Relaxed crystal structures

BaGdAuSe3 (Cmcm), relaxed in PBE:
{"group": "Cmcm", "cell": {"a": 4.277, "b": 14.291, "c": 10.837}, "sites": [["Ba", "4c", 0, 0.2474, 0.25], ["Gd", "4a", 0, 0, 0], ["Au", "4c", 0, 0.5343, 0.25], ["Se", "4c", 0, 0.9199, 0.25], ["Se", "8f", 0, 0.362, 0.5521]]}

GdSeF (P4/nmm), relaxed in PBE:
{"group": "P4/nmm", "origin": 2, "cell": {"a": 3.946, "c": 7.183}, "sites": [["Gd", "2c", 0.25, 0.25, 0.2176], ["F", "2a", 0.75, 0.25, 0], ["Se", "2c", 0.25, 0.25, 0.6427]]}

Gd4O4Se3 (Amm2), relaxed in PBE:
{"group": "Amm2", "cell": {"a": 8.377, "b": 3.916, "c": 12.695}, "sites": [["Gd", "2a", 0, 0, 0.657], ["Gd", "2b", 0.5, 0, 0.6726], ["Gd", "4c", 0.2379, 0, 0.3362], ["O", "2a", 0, 0, 0.2437], ["O", "2b", 0.5, 0, 0.27], ["O", "4c", 0.2446, 0, 0.7414], ["Se", "2a", 0, 0, 0.9683], ["Se", "4c", 0.3507, 0, 0.0098]]}

Gd2CSe (R-3m), relaxed in PBE:
{"group": "R-3m", "cell": {"a": 3.814, "c": 19.994}, "sites": [["Gd", "6c", 0, 0, 0.2653], ["C", "3a", 0, 0, 0], ["Se", "3b", 0, 0, 0.5]]}

Gd2CSe (P63/mmc), relaxed in PBE:
{"group": "P6_3/mmc", "cell": {"a": 3.807, "c": 13.483}, "sites": [["Gd", "4f", "1/3", "2/3", 0.1008], ["C", "2a", 0, 0, 0], ["Se", "2d", "1/3", "2/3", 0.75]]}

Gd3CHSe2 (P63/mmc), relaxed in PBE:
{"group": "P6_3/mmc", "cell": {"a": 3.84, "c": 21.391}, "sites": [["Gd", "4f", "1/3", "2/3", 0.0632], ["Gd", "2c", "1/3", "2/3", 0.25], ["C", "2a", 0, 0, 0], ["H", "2b", 0, 0, 0.25], ["Se", "4f", "2/3", "1/3", 0.1567]]}

Gd3CSe2F (P63/mmc), relaxed in PBE:
{"group": "P6_3/mmc", "cell": {"a": 3.923, "c": 21.537}, "sites": [["Gd", "4f", "1/3", "2/3", 0.0622], ["Gd", "2c", "1/3", "2/3", 0.25], ["C", "2a", 0, 0, 0], ["F", "2b", 0, 0, 0.25], ["Se", "4f", "2/3", "1/3", 0.153]]}

Gd4CH2Se3 (P63/mmc), relaxed in PBE:
{"group": "P6_3/mmc", "cell": {"a": 3.854, "c": 29.293}, "sites": [["Gd", "4f", "1/3", "2/3", 0.0461], ["Gd", "4f", "1/3", "2/3", 0.1823], ["C", "2a", 0, 0, 0], ["H", "4e", 0, 0, 0.1822], ["Se", "4f", "2/3", "1/3", 0.1142], ["Se", "2d", "2/3", "1/3", 0.25]]}

EuGd2Se4 (I-42d), relaxed in PBE:
{"group": "I-42d", "cell": {"a": 8.905, "c": 8.855}, "sites": [["Eu", "4a", 0, 0, 0], ["Gd", "8d", 0.6251, 0.25, 0.125], ["Se", "16e", 0.0735, 0.825, 0.3082]]}

NaGdSe2 (R-3m), relaxed in PBE:
{"group": "R-3m", "cell": {"a": 4.194, "c": 20.968}, "sites": [["Na", "3a", 0, 0, 0], ["Gd", "3b", 0, 0, 0.5], ["Se", "6c", 0, 0, 0.2436]]}
